Relaxed structures from a DFT study of these cases:
- bis(2,4-dimethylpentadienyl)ruthenium adsorbed on a full inhibitor layer of acetylacetone (enol) (bound by Hacac → C5H7O2* + ½ H2; 2.5 per nm²) on bare Ru(0001)
- the reaction Ru(dmpd)2 → C14H21Ru* + H* (by C-H scission; Ru(dmpd)2 = bis(2,4-dimethylpentadienyl)ruthenium) at a full inhibitor layer of acetylacetone (enol) (bound by Hacac → C5H7O2* + ½ H2; 2.5 per nm²) on bare Ru(0001)
- the reaction [C5H6O2]H* + Ru(dmpd)2 → [C5H6O2]Ru(dmpd)* + Hdmpd (Ru(dmpd)2 = bis(2,4-dimethylpentadienyl)ruthenium) at a full inhibitor layer of acetylacetone (enol) (bound by Hacac → C5H7O2* + ½ H2; 2.5 per nm²) on bare Ru(0001)
- bis(2,4-dimethylpentadienyl)ruthenium adsorbed on a full inhibitor layer of acetylacetone (enol) (bound by Hacac → C5H7O2* + ½ H2; 2.5 per nm²), less one molecule per cell, on bare Ru(0001)
- the reaction Ru(dmpd)2 → C14H21Ru* + H* (by C-H scission; Ru(dmpd)2 = bis(2,4-dimethylpentadienyl)ruthenium) at a full inhibitor layer of acetylacetone (enol) (bound by Hacac → C5H7O2* + ½ H2; 2.5 per nm²), less one molecule per cell, on bare Ru(0001)
- the reaction [C5H6O2]H* + Ru(dmpd)2 → [C5H6O2]Ru(dmpd)* + Hdmpd (Ru(dmpd)2 = bis(2,4-dimethylpentadienyl)ruthenium) at a full inhibitor layer of acetylacetone (enol) (bound by Hacac → C5H7O2* + ½ H2; 2.5 per nm²), less one molecule per cell, on bare Ru(0001)

They can include metastable forms and reference structures, such as a clean host or a free molecule. Learned potentials proposed many of the starting structures, and made any amorphous part.

A slab (C34H50O8Ru101), relaxed in r2SCAN+rVV10 with the first 50 atoms held:
193
Lattice="13.485 0 0 -6.7425 11.6784 0 0 0 30" pbc="T T F"
Ru 0 1.557 6
Ru 2.697 1.557 6
Ru 5.394 1.557 6
Ru 8.091 1.557 6
Ru 10.788 1.557 6
Ru -1.349 3.893 6
Ru 1.348 3.893 6
Ru 4.045 3.893 6
Ru 6.742 3.893 6
Ru 9.439 3.893 6
Ru -2.697 6.229 6
Ru 0 6.229 6
Ru 2.697 6.229 6
Ru 5.394 6.229 6
Ru 8.091 6.229 6
Ru -4.046 8.564 6
Ru -1.349 8.564 6
Ru 1.348 8.564 6
Ru 4.045 8.564 6
Ru 6.742 8.564 6
Ru -5.394 10.9 6
Ru -2.697 10.9 6
Ru 0 10.9 6
Ru 2.697 10.9 6
Ru 5.394 10.9 6
Ru 1.348 0.779 8.126
Ru 4.045 0.779 8.126
Ru 6.742 0.779 8.126
Ru 9.439 0.779 8.126
Ru 12.136 0.779 8.126
Ru 0 3.114 8.126
Ru 2.697 3.114 8.126
Ru 5.394 3.114 8.126
Ru 8.091 3.114 8.126
Ru 10.788 3.114 8.126
Ru -1.349 5.45 8.126
Ru 1.348 5.45 8.126
Ru 4.045 5.45 8.126
Ru 6.742 5.45 8.126
Ru 9.439 5.45 8.126
Ru -2.697 7.786 8.126
Ru 0 7.786 8.126
Ru 2.697 7.786 8.126
Ru 5.394 7.786 8.126
Ru 8.091 7.786 8.126
Ru -4.046 10.121 8.126
Ru -1.349 10.121 8.126
Ru 1.348 10.121 8.126
Ru 4.045 10.121 8.126
Ru 6.742 10.121 8.126
Ru 5.393 1.56 10.246
Ru -1.342 3.894 10.249
Ru 1.355 3.896 10.241
Ru 4.041 3.894 10.241
Ru -2.707 6.228 10.245
Ru 2.708 6.222 10.246
Ru 5.395 6.226 10.238
Ru -1.352 8.568 10.249
Ru 1.352 8.572 10.245
Ru 0.011 10.914 10.239
Ru 2.716 10.906 10.222
Ru 2.69 1.548 10.254
Ru 0.002 1.552 10.256
Ru 8.103 1.55 10.261
Ru 10.787 1.552 10.253
Ru 6.749 3.896 10.256
Ru 9.439 3.895 10.25
Ru 0.01 6.22 10.257
Ru 8.088 6.242 10.255
Ru -4.053 8.555 10.258
Ru 4.044 8.557 10.273
Ru 6.744 8.569 10.281
Ru -5.401 10.903 10.262
Ru -2.705 10.907 10.258
Ru 5.385 10.904 10.255
Ru 1.334 0.795 12.343
Ru 4.031 0.822 12.321
Ru 6.705 0.783 12.292
Ru 12.148 0.771 12.287
Ru -0.008 3.112 12.273
Ru 2.697 3.123 12.264
Ru 5.399 3.116 12.259
Ru 8.093 3.11 12.32
Ru 10.839 3.106 12.274
Ru -1.333 5.429 12.27
Ru 6.744 5.427 12.275
Ru 9.464 5.419 12.333
Ru -2.662 7.767 12.289
Ru -0.014 7.788 12.254
Ru 2.678 7.815 12.3
Ru 5.379 7.772 12.328
Ru -4.032 10.114 12.296
Ru -1.345 10.127 12.261
Ru 1.316 10.104 12.306
Ru 4.072 10.132 12.289
Ru 6.685 10.145 12.303
Ru 1.303 5.468 12.366
Ru 8.056 7.825 12.431
Ru 9.507 0.805 12.47
Ru 4.094 5.375 12.455
O 6.812 0.651 14.39
C 4.801 5.815 14.447
C -3.906 6.902 14.445
O 2.609 7.604 14.406
O -2.807 7.659 14.383
C 0.819 10.072 14.43
C 1.087 11.471 14.433
C 3.875 0.937 14.502
O 1.49 1.01 14.485
C 9.428 1.733 14.464
O 8.323 2.629 14.514
C 3.442 5.38 14.533
C 9.716 5.483 14.493
C 0.973 5.869 14.522
C 2.325 6.3 14.45
O 5.066 7.213 14.53
C 8.179 8.977 14.458
O -4.132 9.746 14.468
C 9.163 0.332 14.57
H 7.526 2 14.579
H 11.094 3.148 14.634
H 6.842 5.052 14.613
H 4.13 7.612 14.596
C 8.304 7.567 14.581
H -3.388 9.042 14.553
H 6.764 10.634 14.571
H -2.81 11.523 14.558
H -0.219 9.83 14.661
H -2.784 5.163 14.817
H 0.264 6.655 14.776
H 3.239 4.395 14.937
H 8.907 4.919 14.948
H 1.54 9.4 14.887
C 2.612 1.397 15.009
H 4.729 1.382 15.005
H 0.757 4.906 14.97
H 7.478 7.028 15.022
H 3.185 11.363 14.988
H 5.579 3.949 15.135
C 5.867 5.003 15.122
C 7.049 9.713 15.107
H 11.399 1.53 15.247
C 10.631 2.298 15.156
H 6.181 9.071 15.219
H 0.424 1.902 15.291
H -1.258 8.332 15.909
O 0.214 2.554 16.03
H -1.427 6.519 16.008
C 2.555 2.299 16.12
H 7.394 10.052 16.093
H 10.347 2.653 16.155
H 6.013 5.354 16.152
H 3.48 2.562 16.615
C 1.386 2.84 16.585
C -1.302 8.88 16.837
H -0.721 9.798 16.838
C -1.611 6.087 16.977
H -1.298 5.049 17.058
H 0.951 4.77 17.369
H -3.601 10.748 17.457
H 9.153 4.919 17.622
H 1.605 7.765 17.647
C -2.496 8.924 17.608
C 1.309 3.796 17.717
C -2.811 6.404 17.684
C -3.239 7.74 17.904
H 1.288 10.057 17.873
H 2.28 3.923 18.191
C -2.976 10.226 18.191
C 9.887 5.302 18.34
H -2.132 10.882 18.41
H 0.583 3.445 18.455
Ru -1.102 7.511 18.527
H -4.11 7.865 18.544
H 10.537 4.469 18.609
C 1.065 7.504 18.554
C 1.044 10.011 18.935
H 1.437 6.609 19.032
H -3.56 10.085 19.103
H 9.349 5.634 19.23
H 0.288 10.767 19.155
C 0.613 8.623 19.327
H 1.952 10.272 19.487
H 0.269 5.721 20.137
C -0.756 6.064 20.13
H -1.48 5.269 20.294
C -0.351 8.504 20.364
C -1.105 7.331 20.683
H -0.704 9.439 20.796
H -3.077 6.749 21.292
H -2.755 8.481 21.49
C -2.317 7.484 21.562
H -2.05 7.303 22.608

A slab (C34H50O8Ru101), relaxed in r2SCAN+rVV10 with the first 50 atoms held:
193
Lattice="13.485 0 0 -6.7425 11.6784 0 0 0 30" pbc="T T F"
Ru 0 1.557 6
Ru 2.697 1.557 6
Ru 5.394 1.557 6
Ru 8.091 1.557 6
Ru 10.788 1.557 6
Ru -1.349 3.893 6
Ru 1.348 3.893 6
Ru 4.045 3.893 6
Ru 6.742 3.893 6
Ru 9.439 3.893 6
Ru -2.697 6.229 6
Ru 0 6.229 6
Ru 2.697 6.229 6
Ru 5.394 6.229 6
Ru 8.091 6.229 6
Ru -4.046 8.564 6
Ru -1.349 8.564 6
Ru 1.348 8.564 6
Ru 4.045 8.564 6
Ru 6.742 8.564 6
Ru -5.394 10.9 6
Ru -2.697 10.9 6
Ru 0 10.9 6
Ru 2.697 10.9 6
Ru 5.394 10.9 6
Ru 1.348 0.779 8.126
Ru 4.045 0.779 8.126
Ru 6.742 0.779 8.126
Ru 9.439 0.779 8.126
Ru 12.136 0.779 8.126
Ru 0 3.114 8.126
Ru 2.697 3.114 8.126
Ru 5.394 3.114 8.126
Ru 8.091 3.114 8.126
Ru 10.788 3.114 8.126
Ru -1.349 5.45 8.126
Ru 1.348 5.45 8.126
Ru 4.045 5.45 8.126
Ru 6.742 5.45 8.126
Ru 9.439 5.45 8.126
Ru -2.697 7.786 8.126
Ru 0 7.786 8.126
Ru 2.697 7.786 8.126
Ru 5.394 7.786 8.126
Ru 8.091 7.786 8.126
Ru -4.046 10.121 8.126
Ru -1.349 10.121 8.126
Ru 1.348 10.121 8.126
Ru 4.045 10.121 8.126
Ru 6.742 10.121 8.126
Ru 2.682 1.556 10.239
Ru 5.398 1.562 10.238
Ru 1.358 3.895 10.247
Ru -2.707 6.227 10.248
Ru 2.709 6.22 10.248
Ru 5.397 6.227 10.239
Ru -1.347 8.566 10.249
Ru 1.352 8.572 10.246
Ru -2.7 10.889 10.243
Ru 0.012 10.911 10.237
Ru 2.716 10.905 10.225
Ru 10.784 1.55 10.254
Ru 0 1.553 10.251
Ru 8.103 1.552 10.26
Ru -1.342 3.892 10.253
Ru 4.033 3.899 10.252
Ru 6.75 3.897 10.256
Ru 9.441 3.896 10.256
Ru 0.012 6.217 10.26
Ru 8.092 6.241 10.26
Ru -4.051 8.555 10.256
Ru 4.044 8.557 10.27
Ru 6.744 8.565 10.278
Ru -5.401 10.902 10.261
Ru 5.382 10.902 10.253
Ru 5.411 3.124 12.25
Ru 1.308 0.782 12.329
Ru 4.037 0.791 12.274
Ru 6.701 0.785 12.282
Ru 12.14 0.77 12.284
Ru 2.729 3.045 12.335
Ru -0.01 3.106 12.275
Ru 8.09 3.116 12.318
Ru 10.844 3.102 12.28
Ru -1.329 5.43 12.272
Ru 6.75 5.431 12.278
Ru 9.476 5.425 12.344
Ru -2.652 7.777 12.291
Ru -0.006 7.78 12.254
Ru 2.675 7.814 12.3
Ru 5.378 7.779 12.322
Ru -4.025 10.119 12.29
Ru -1.344 10.132 12.26
Ru 1.305 10.107 12.309
Ru 4.065 10.135 12.287
Ru 6.683 10.14 12.304
Ru 1.31 5.46 12.364
Ru 8.071 7.82 12.416
Ru 9.489 0.808 12.475
Ru 4.097 5.392 12.453
H 3.99 0.842 14.137
C 3.568 1.926 14.179
O 6.732 0.669 14.389
C 4.833 5.886 14.442
O 2.581 7.615 14.407
O -2.756 7.712 14.396
C 0.742 10.082 14.426
C 1.005 11.484 14.435
O 1.425 0.957 14.46
C 9.357 1.741 14.465
O 8.259 2.645 14.503
C 3.488 5.423 14.535
C 9.776 5.534 14.504
C 1.011 5.805 14.541
C 2.34 6.303 14.457
C -3.851 6.954 14.452
O 5.063 7.289 14.515
C 8.225 9.024 14.455
O -4.099 9.804 14.456
H 6.696 10.6 14.455
C 9.086 0.342 14.572
H 7.458 2.025 14.57
H 11.006 3.163 14.615
H 6.893 5.153 14.575
C 8.354 7.616 14.57
H 4.12 7.668 14.585
H -3.348 9.112 14.553
H 4.319 2.498 14.728
H -0.292 9.819 14.667
H -2.714 5.228 14.819
H 0.252 6.539 14.806
C 2.315 1.805 14.887
H 3.31 4.434 14.929
H 1.474 9.418 14.878
H 0.877 4.824 14.989
H 8.981 4.969 14.984
H 7.528 7.076 15.009
H 3.102 11.373 15.001
C 10.556 2.313 15.149
C 5.933 5.117 15.115
C 7.066 9.747 15.061
H 11.328 1.555 15.248
H 5.671 4.063 15.196
H 6.242 9.065 15.248
H 0.274 1.151 15.528
H 7.402 10.207 15.999
C 2.045 2.533 16.087
H 10.273 2.677 16.145
H 6.109 5.521 16.121
H -1.626 11.408 16.13
H -1.147 7.709 16.338
O -0.087 1.574 16.368
H 2.803 3.19 16.49
C 0.862 2.413 16.765
H -2.409 6.492 16.863
C -0.97 8.539 17.006
H 0.062 8.88 17.015
C -1.952 9.558 17.164
C -1.579 11.016 17.152
H 7.566 7.66 17.408
C -3.321 9.22 17.397
H -4.002 10.055 17.547
H -0.55 11.152 17.49
C -3.012 6.753 17.719
C -3.825 7.932 17.722
H -0.341 3.844 17.762
H -2.242 11.616 17.78
C 0.513 3.194 17.978
H 10.026 5.894 18.211
C 8.249 7.858 18.242
H 1.347 3.811 18.307
H 7.927 8.785 18.72
H 0.209 2.525 18.785
H 1.524 8.57 18.764
Ru -2.007 8.261 18.909
H 8.14 7.038 18.952
H 0.996 10.197 19.229
H 0.328 6.66 19.308
C 1.113 9.169 19.576
C -0.418 7.174 19.907
C -0.177 8.575 20.077
H 1.849 9.167 20.386
H -3.169 11.214 20.445
H -0.901 10.533 20.524
C -1.163 9.478 20.56
H -4.487 10.038 20.594
H -0.818 6.568 20.706
H -4.073 7.696 20.839
C -2.995 7.824 20.817
C -2.538 9.172 20.802
C -3.502 10.316 20.968
H -2.459 7.062 21.364
H -3.616 10.562 22.029

A slab (C20H28O8Ru100), relaxed in r2SCAN+rVV10 with the first 50 atoms held:
156
Lattice="13.485 0 0 -6.7425 11.6784 0 0 0 27.5" pbc="T T F"
Ru 0 1.557 6
Ru 2.697 1.557 6
Ru 5.394 1.557 6
Ru 8.091 1.557 6
Ru 10.788 1.557 6
Ru -1.349 3.893 6
Ru 1.348 3.893 6
Ru 4.045 3.893 6
Ru 6.742 3.893 6
Ru 9.439 3.893 6
Ru -2.697 6.229 6
Ru 0 6.229 6
Ru 2.697 6.229 6
Ru 5.394 6.229 6
Ru 8.091 6.229 6
Ru -4.046 8.564 6
Ru -1.349 8.564 6
Ru 1.348 8.564 6
Ru 4.045 8.564 6
Ru 6.742 8.564 6
Ru -5.394 10.9 6
Ru -2.697 10.9 6
Ru 0 10.9 6
Ru 2.697 10.9 6
Ru 5.394 10.9 6
Ru 1.348 0.779 8.126
Ru 4.045 0.779 8.126
Ru 6.742 0.779 8.126
Ru 9.439 0.779 8.126
Ru 12.136 0.779 8.126
Ru 0 3.114 8.126
Ru 2.697 3.114 8.126
Ru 5.394 3.114 8.126
Ru 8.091 3.114 8.126
Ru 10.788 3.114 8.126
Ru -1.349 5.45 8.126
Ru 1.348 5.45 8.126
Ru 4.045 5.45 8.126
Ru 6.742 5.45 8.126
Ru 9.439 5.45 8.126
Ru -2.697 7.786 8.126
Ru 0 7.786 8.126
Ru 2.697 7.786 8.126
Ru 5.394 7.786 8.126
Ru 8.091 7.786 8.126
Ru -4.046 10.121 8.126
Ru -1.349 10.121 8.126
Ru 1.348 10.121 8.126
Ru 4.045 10.121 8.126
Ru 6.742 10.121 8.126
Ru 0 1.554 10.25
Ru 2.682 1.556 10.238
Ru 5.399 1.561 10.237
Ru 1.358 3.896 10.246
Ru 2.709 6.219 10.247
Ru 5.398 6.226 10.239
Ru -1.349 8.565 10.25
Ru 1.352 8.573 10.246
Ru -2.7 10.89 10.242
Ru 0.014 10.911 10.237
Ru 2.714 10.903 10.225
Ru 10.785 1.55 10.254
Ru 8.103 1.551 10.26
Ru -1.343 3.891 10.254
Ru 4.032 3.899 10.251
Ru 6.751 3.897 10.257
Ru 9.441 3.897 10.257
Ru -2.707 6.228 10.25
Ru 0.012 6.216 10.26
Ru 8.093 6.241 10.262
Ru -4.051 8.554 10.258
Ru 4.043 8.557 10.269
Ru 6.745 8.564 10.278
Ru -5.402 10.901 10.259
Ru 5.382 10.901 10.252
Ru 5.413 3.124 12.249
Ru 1.31 0.782 12.325
Ru 4.037 0.792 12.272
Ru 6.7 0.783 12.282
Ru 12.139 0.77 12.283
Ru 2.729 3.045 12.334
Ru -0.01 3.105 12.274
Ru 8.09 3.114 12.32
Ru 10.845 3.102 12.28
Ru -1.328 5.43 12.272
Ru 6.75 5.431 12.28
Ru 9.48 5.425 12.35
Ru -2.65 7.778 12.296
Ru -0.006 7.779 12.253
Ru 2.675 7.813 12.299
Ru 5.378 7.778 12.322
Ru -4.024 10.12 12.29
Ru -1.345 10.132 12.259
Ru 1.302 10.105 12.314
Ru 4.065 10.135 12.287
Ru 6.682 10.139 12.303
Ru 1.31 5.46 12.364
Ru 8.072 7.82 12.422
Ru 9.487 0.808 12.473
Ru 4.097 5.391 12.451
H 4.001 0.85 14.138
C 3.568 1.93 14.174
O 6.723 0.664 14.39
O 1.429 0.953 14.448
C 4.834 5.885 14.437
O 2.58 7.612 14.404
O -2.748 7.734 14.416
C 8.223 9.029 14.45
C 0.721 10.074 14.436
H 6.687 10.599 14.442
C 0.99 11.475 14.441
C 9.351 1.726 14.463
O 8.256 2.635 14.504
C 3.49 5.42 14.533
C 9.796 5.548 14.518
C 1.013 5.798 14.541
C 2.34 6.299 14.453
C -3.839 6.967 14.469
O 5.062 7.289 14.511
H -3.349 9.111 14.539
O -4.101 9.809 14.457
C 9.074 0.327 14.568
H 7.452 2.017 14.57
H 10.991 3.152 14.624
H 6.897 5.16 14.569
C 8.359 7.62 14.577
H 4.119 7.667 14.582
H 4.314 2.507 14.723
H -0.317 9.822 14.675
H -2.693 5.244 14.833
H 0.25 6.528 14.811
C 2.315 1.804 14.878
H 3.313 4.432 14.93
H 1.449 9.408 14.888
H 0.885 4.816 14.986
H 8.999 4.976 14.986
H 7.537 7.081 15.024
H 3.087 11.356 14.997
C 5.936 5.118 15.108
C 7.061 9.75 15.052
H 11.326 1.537 15.235
C 10.55 2.293 15.151
H 5.677 4.062 15.183
H 6.24 9.066 15.24
H 0.278 1.129 15.511
H 7.393 10.216 15.987
C 2.04 2.521 16.083
H 6.109 5.517 16.115
H 10.271 2.64 16.154
O -0.084 1.54 16.358
H 2.794 3.177 16.493
C 0.863 2.375 16.765
H -0.359 3.741 17.821
C 0.52 3.118 18.004
H 1.342 3.751 18.329
H 0.258 2.418 18.8

A slab (C20H28O8Ru100), relaxed in r2SCAN+rVV10 with the first 50 atoms held:
156
Lattice="13.485 0 0 -6.7425 11.6784 0 0 0 27.5" pbc="T T F"
Ru 0 1.557 6
Ru 2.697 1.557 6
Ru 5.394 1.557 6
Ru 8.091 1.557 6
Ru 10.788 1.557 6
Ru -1.349 3.893 6
Ru 1.348 3.893 6
Ru 4.045 3.893 6
Ru 6.742 3.893 6
Ru 9.439 3.893 6
Ru -2.697 6.229 6
Ru 0 6.229 6
Ru 2.697 6.229 6
Ru 5.394 6.229 6
Ru 8.091 6.229 6
Ru -4.046 8.564 6
Ru -1.349 8.564 6
Ru 1.348 8.564 6
Ru 4.045 8.564 6
Ru 6.742 8.564 6
Ru -5.394 10.9 6
Ru -2.697 10.9 6
Ru 0 10.9 6
Ru 2.697 10.9 6
Ru 5.394 10.9 6
Ru 1.348 0.779 8.126
Ru 4.045 0.779 8.126
Ru 6.742 0.779 8.126
Ru 9.439 0.779 8.126
Ru 12.136 0.779 8.126
Ru 0 3.114 8.126
Ru 2.697 3.114 8.126
Ru 5.394 3.114 8.126
Ru 8.091 3.114 8.126
Ru 10.788 3.114 8.126
Ru -1.349 5.45 8.126
Ru 1.348 5.45 8.126
Ru 4.045 5.45 8.126
Ru 6.742 5.45 8.126
Ru 9.439 5.45 8.126
Ru -2.697 7.786 8.126
Ru 0 7.786 8.126
Ru 2.697 7.786 8.126
Ru 5.394 7.786 8.126
Ru 8.091 7.786 8.126
Ru -4.046 10.121 8.126
Ru -1.349 10.121 8.126
Ru 1.348 10.121 8.126
Ru 4.045 10.121 8.126
Ru 6.742 10.121 8.126
Ru 1.351 3.893 10.238
Ru 4.04 3.893 10.246
Ru 6.745 3.887 10.248
Ru 2.708 6.225 10.245
Ru 5.392 6.226 10.234
Ru -1.349 8.569 10.247
Ru 1.353 8.575 10.25
Ru -2.707 10.904 10.221
Ru 0.011 10.919 10.247
Ru 2.71 10.908 10.233
Ru -0.007 1.559 10.256
Ru 2.687 1.554 10.255
Ru 5.389 1.561 10.252
Ru 8.101 1.552 10.265
Ru 10.781 1.558 10.256
Ru -1.349 3.899 10.258
Ru 9.442 3.894 10.251
Ru -2.697 6.227 10.264
Ru 0.003 6.222 10.254
Ru 8.095 6.224 10.256
Ru -4.055 8.555 10.252
Ru 4.048 8.555 10.279
Ru 6.741 8.572 10.276
Ru -5.408 10.897 10.251
Ru 5.388 10.904 10.256
Ru 1.318 0.787 12.34
Ru 4.014 0.767 12.339
Ru 6.705 0.787 12.308
Ru 12.149 0.761 12.292
Ru -0.01 3.116 12.278
Ru 2.706 3.109 12.27
Ru 5.373 3.098 12.264
Ru 8.087 3.119 12.32
Ru 10.832 3.13 12.289
Ru -1.345 5.43 12.287
Ru 6.733 5.421 12.264
Ru -2.666 7.807 12.304
Ru -0.016 7.792 12.255
Ru 2.679 7.81 12.306
Ru 5.404 7.789 12.334
Ru 8.099 7.752 12.324
Ru -4.054 10.133 12.291
Ru -1.358 10.136 12.253
Ru 1.312 10.105 12.322
Ru 4.088 10.133 12.294
Ru 6.703 10.134 12.298
Ru 4.086 5.376 12.434
Ru 1.296 5.46 12.35
Ru 9.444 5.495 12.361
Ru 9.497 0.819 12.468
C -3.135 11.177 14.133
H 8.265 7.485 14.246
H -3.883 10.31 14.196
C 8.885 6.519 14.251
O 6.808 0.656 14.423
O 1.683 0.863 14.44
C 4.81 5.794 14.441
C 2.326 6.272 14.437
O 2.593 7.576 14.396
C 9.408 1.809 14.46
O 8.285 2.68 14.512
H 6.796 4.877 14.533
C 3.451 5.364 14.511
C 0.992 5.792 14.515
O 5.101 7.182 14.539
O -2.667 7.875 14.46
C 0.911 10.097 14.478
C 1.111 11.508 14.462
C 9.177 0.406 14.577
H 7.499 2.039 14.588
H 4.192 7.605 14.621
H -2.214 10.884 14.642
C 2.958 0.664 14.692
H 10.896 3.383 14.677
H 8.323 5.8 14.837
H 0.255 6.544 14.776
H -0.095 9.789 14.765
H 3.253 4.365 14.879
C -3.329 6.829 14.859
H 1.692 9.48 14.908
H 0.84 4.819 14.972
H 3.219 11.461 14.995
H 11.445 1.756 15.128
C 10.59 2.431 15.14
C 5.853 4.938 15.093
H 5.485 3.912 15.168
H 1.352 2.077 15.433
H -1.52 7.956 15.583
C 3.603 1.49 15.674
H 4.647 1.301 15.891
C -2.803 6.047 15.932
H 6.082 5.324 16.094
O 1.632 2.709 16.162
H 10.318 2.658 16.18
H 10.157 5.15 16.225
C 2.923 2.435 16.384
O -1.053 7.566 16.379
C -1.697 6.433 16.638
H 3.404 4.312 17.265
C 3.519 3.246 17.478
H -0.094 5.338 17.469
H 4.575 3.018 17.61
C -1.105 5.647 17.749
H -1.698 4.763 17.968
H 2.988 3.049 18.414
H -1.018 6.266 18.644

A slab (C34H50O8Ru101), relaxed in r2SCAN+rVV10 with the first 50 atoms held:
193
Lattice="13.485 0 0 -6.7425 11.6784 0 0 0 30" pbc="T T F"
Ru 0 1.557 6
Ru 2.697 1.557 6
Ru 5.394 1.557 6
Ru 8.091 1.557 6
Ru 10.788 1.557 6
Ru -1.349 3.893 6
Ru 1.348 3.893 6
Ru 4.045 3.893 6
Ru 6.742 3.893 6
Ru 9.439 3.893 6
Ru -2.697 6.229 6
Ru 0 6.229 6
Ru 2.697 6.229 6
Ru 5.394 6.229 6
Ru 8.091 6.229 6
Ru -4.046 8.564 6
Ru -1.349 8.564 6
Ru 1.348 8.564 6
Ru 4.045 8.564 6
Ru 6.742 8.564 6
Ru -5.394 10.9 6
Ru -2.697 10.9 6
Ru 0 10.9 6
Ru 2.697 10.9 6
Ru 5.394 10.9 6
Ru 1.348 0.779 8.126
Ru 4.045 0.779 8.126
Ru 6.742 0.779 8.126
Ru 9.439 0.779 8.126
Ru 12.136 0.779 8.126
Ru 0 3.114 8.126
Ru 2.697 3.114 8.126
Ru 5.394 3.114 8.126
Ru 8.091 3.114 8.126
Ru 10.788 3.114 8.126
Ru -1.349 5.45 8.126
Ru 1.348 5.45 8.126
Ru 4.045 5.45 8.126
Ru 6.742 5.45 8.126
Ru 9.439 5.45 8.126
Ru -2.697 7.786 8.126
Ru 0 7.786 8.126
Ru 2.697 7.786 8.126
Ru 5.394 7.786 8.126
Ru 8.091 7.786 8.126
Ru -4.046 10.121 8.126
Ru -1.349 10.121 8.126
Ru 1.348 10.121 8.126
Ru 4.045 10.121 8.126
Ru 6.742 10.121 8.126
Ru 5.393 1.559 10.246
Ru 8.097 1.555 10.25
Ru 1.355 3.894 10.238
Ru 4.038 3.889 10.245
Ru 6.742 3.889 10.241
Ru -2.69 6.219 10.241
Ru 2.708 6.223 10.241
Ru 5.391 6.228 10.237
Ru -1.337 8.569 10.244
Ru 1.355 8.572 10.246
Ru -2.702 10.894 10.212
Ru 0.005 10.907 10.246
Ru 2.705 10.91 10.242
Ru 5.393 10.902 10.249
Ru 0.002 1.549 10.251
Ru 2.694 1.547 10.257
Ru 10.788 1.566 10.263
Ru -1.343 3.898 10.252
Ru 9.446 3.892 10.25
Ru 0.006 6.22 10.251
Ru 8.089 6.244 10.262
Ru -4.059 8.546 10.25
Ru 4.053 8.559 10.263
Ru 6.746 8.586 10.287
Ru -5.42 10.893 10.274
Ru 4.047 0.771 12.339
Ru 6.716 0.773 12.297
Ru 12.171 0.824 12.308
Ru -0.002 3.103 12.273
Ru 2.697 3.105 12.267
Ru 5.377 3.097 12.257
Ru 8.073 3.12 12.297
Ru 10.843 3.126 12.302
Ru -1.339 5.43 12.274
Ru 6.732 5.419 12.256
Ru 9.421 5.477 12.311
Ru -2.646 7.772 12.29
Ru -0.005 7.791 12.253
Ru 2.691 7.809 12.299
Ru 5.402 7.759 12.324
Ru -4.038 10.107 12.275
Ru -1.363 10.129 12.268
Ru 1.34 10.102 12.322
Ru 4.038 10.099 12.3
Ru 1.361 0.802 12.353
Ru 9.474 0.81 12.388
Ru 4.078 5.365 12.423
Ru 1.296 5.463 12.358
Ru 8.146 7.744 12.363
Ru 6.738 10.09 12.521
H 5.335 10.964 13.29
C -2.972 11.083 14.054
H 9.162 5.625 14.182
H -3.783 10.29 14.182
C 8.811 6.737 14.251
O 6.874 0.648 14.42
O 1.964 0.944 14.392
C 9.349 1.985 14.431
H 10.737 3.671 14.425
C 4.832 5.77 14.406
C 2.353 6.265 14.444
O 2.63 7.566 14.394
O -2.545 7.778 14.397
C 9.254 0.573 14.538
C 3.266 0.684 14.542
H 7.437 2.02 14.548
O 8.174 2.742 14.477
H 6.866 4.954 14.498
C 3.473 5.346 14.509
C 1.012 5.801 14.535
O 5.116 7.157 14.481
C 1.132 10.154 14.501
C 1.236 11.573 14.452
H 4.197 7.579 14.578
H -2.058 10.733 14.552
H 0.278 6.558 14.805
C 6.879 9.884 14.75
H 10.109 0.028 14.916
H 3.27 4.357 14.896
H 7.921 6.626 14.874
H 6.914 8.81 14.919
H 1.984 9.611 14.894
H 0.173 9.782 14.854
C 10.5 2.746 14.994
H 0.855 4.831 14.996
C 5.907 4.941 15.038
C -3.591 7.356 15.02
H -5.634 10.331 14.953
H 11.389 2.126 15.056
H 5.591 3.896 15.079
H 1.787 2.178 15.428
C 4.006 1.444 15.521
H 0.164 0.655 15.629
H -1.621 8.309 15.607
C 5.824 10.504 15.612
H 5.04 1.174 15.683
C 12.753 0.182 16.019
H 10.221 3.1 15.996
H 6.109 5.303 16.055
H 4.91 8.636 16.094
O 2.141 2.756 16.164
C 4.787 9.703 16.215
H 3.753 10.019 16.219
C 3.429 2.389 16.307
C -3.61 7.422 16.436
O -1.486 8.442 16.588
H -4.346 10.729 16.813
H -1.129 3.006 17.01
H 9.026 7.017 16.966
C 12.077 0.867 17.085
H 7.819 8.773 17.063
H 3.358 11.582 17.139
C -2.569 7.942 17.165
H 4.025 4.179 17.296
C 4.114 3.096 17.419
H 0.298 2.129 17.545
H 5.165 2.822 17.475
C -0.79 2.144 17.597
C 10.911 0.336 17.707
H 2.205 0.439 17.892
Ru 5.838 10.606 17.863
C -4.439 11.031 17.858
C 7.384 9.095 18.001
H 3.629 2.846 18.368
H -3.501 10.763 18.357
C -5.607 10.336 18.504
H 10.58 0.86 18.6
H -1.095 2.32 18.629
C -2.533 7.963 18.648
H 7.107 8.29 18.668
H -1.873 7.168 19.008
H -2.113 8.908 18.996
H -3.526 7.822 19.068
C 5.156 9.553 19.627
C -6.278 11.004 19.577
H 5.576 8.559 19.674
H 0.872 0.289 19.878
H 4.101 9.582 19.888
C 5.904 10.701 20.056
H 10.904 0.055 20.775
H 12.369 1.056 20.774
C 11.982 0.049 20.935
H 5.409 11.466 21.984
